Relaxed structures: Fm-3m PbS(100) on Pm-3m UO3(100)

2 cells of PbS(100) on 2 of UO3(100), with [010] along [011]; the film is strained by −1.7% and −1.7% in the plane and +0.7% along its normal. The learned potential PET-MAD placed the film on the substrate, for up to three pairs of terminations. DFT then relaxed up to 6 Å on each side of the interface, with the rest of the substrate held and the rest of the film rigid, and the same atoms of each slab alone.

The interface (30 O, 16 Pb, 16 S and 10 U atoms), relaxed in r2SCAN+rVV10:
72
Lattice="4.1305 4.1305 0 -4.1305 4.1305 0 0 0 57.6" pbc="T T F"
O -4.093 4.109 7.238
U 4.094 4.108 9.02
O 1.879 4.49 8.965
O -0.429 6.019 9.013
O 0.348 2.189 9.052
O -1.961 3.721 9.108
U -0.039 4.107 9.097
O 4.051 4.109 10.924
O 0.026 4.147 11.28
U 0 0 13.221
O 0 2.065 13.221
O -2.065 4.13 13.221
U 0 4.131 13.221
O 2.065 4.13 13.221
O 0 6.196 13.221
O 0 0 15.287
O 0 4.131 15.287
U 0 0 17.352
O 0 2.065 17.352
O -2.065 4.13 17.352
U 0 4.131 17.352
O 2.065 4.13 17.352
O 0 6.196 17.352
O 0 0 19.417
O 0 4.131 19.417
U 0 0 21.482
O 0 2.065 21.482
O -2.065 4.13 21.482
U 0 4.131 21.482
O 2.065 4.13 21.482
O 0 6.196 21.482
O -4.062 4.122 23.49
O -0.199 4.16 23.707
O 2.104 3.81 25.44
U -0.091 4.11 25.617
U 4.021 4.112 25.637
O -0.411 1.958 25.708
O 0.175 6.267 25.792
O -2.317 4.39 25.901
O 0.177 4.057 27.41
S 2.797 4.088 29.298
Pb 0.537 2.133 29.398
Pb 0.538 6.039 29.385
S -1.597 4.079 29.681
S 0.567 2.071 32.3
Pb 2.681 4.087 32.251
S 0.567 6.101 32.294
Pb -1.541 4.087 32.363
Pb 0.576 2.023 35.366
S -1.489 4.088 35.366
S 2.641 4.088 35.366
Pb 0.576 6.153 35.366
S 0.576 2.023 38.359
Pb -1.489 4.088 38.359
Pb 2.641 4.088 38.359
S 0.576 6.153 38.359
Pb 0.576 2.023 41.353
S -1.489 4.088 41.353
S 2.641 4.088 41.353
Pb 0.576 6.153 41.353
S 0.576 2.023 44.346
Pb -1.489 4.088 44.346
Pb 2.641 4.088 44.346
S 0.576 6.153 44.346
Pb 0.58 2.023 47.454
S -1.484 4.087 47.513
S 2.647 4.087 47.513
Pb 0.58 6.153 47.454
S 0.578 2.025 50.244
S 0.578 6.155 50.244
Pb -1.488 4.084 50.315
Pb 2.643 4.084 50.315

The strained slab of Fm-3m PbS(100) alone (16 Pb and 16 S atoms), relaxed in r2SCAN+rVV10:
32
Lattice="4.1305 4.1305 0 -4.1305 4.1305 0 0 0 34.56" pbc="T T F"
Pb 0.549 2.04 6.82
Pb 0.549 6.171 6.82
S -1.515 4.112 6.893
S 2.616 4.112 6.893
S 0.55 2.046 9.622
S 0.55 6.176 9.622
Pb -1.518 4.112 9.681
Pb 2.613 4.112 9.681
Pb 0.545 2.046 12.79
S -1.52 4.111 12.79
S 2.611 4.111 12.79
Pb 0.545 6.176 12.79
S 0.545 2.046 15.784
Pb -1.52 4.111 15.784
Pb 2.611 4.111 15.784
S 0.545 6.176 15.784
Pb 0.545 2.046 18.777
S -1.52 4.111 18.777
S 2.611 4.111 18.777
Pb 0.545 6.176 18.777
S 0.545 2.046 21.771
Pb -1.52 4.111 21.771
Pb 2.611 4.111 21.771
S 0.545 6.176 21.771
Pb 0.549 2.046 24.878
S -1.514 4.11 24.938
S 2.616 4.11 24.938
Pb 0.549 6.176 24.878
S 0.548 2.048 27.668
Pb -1.518 4.107 27.74
Pb 2.612 4.107 27.74
S 0.548 6.178 27.668
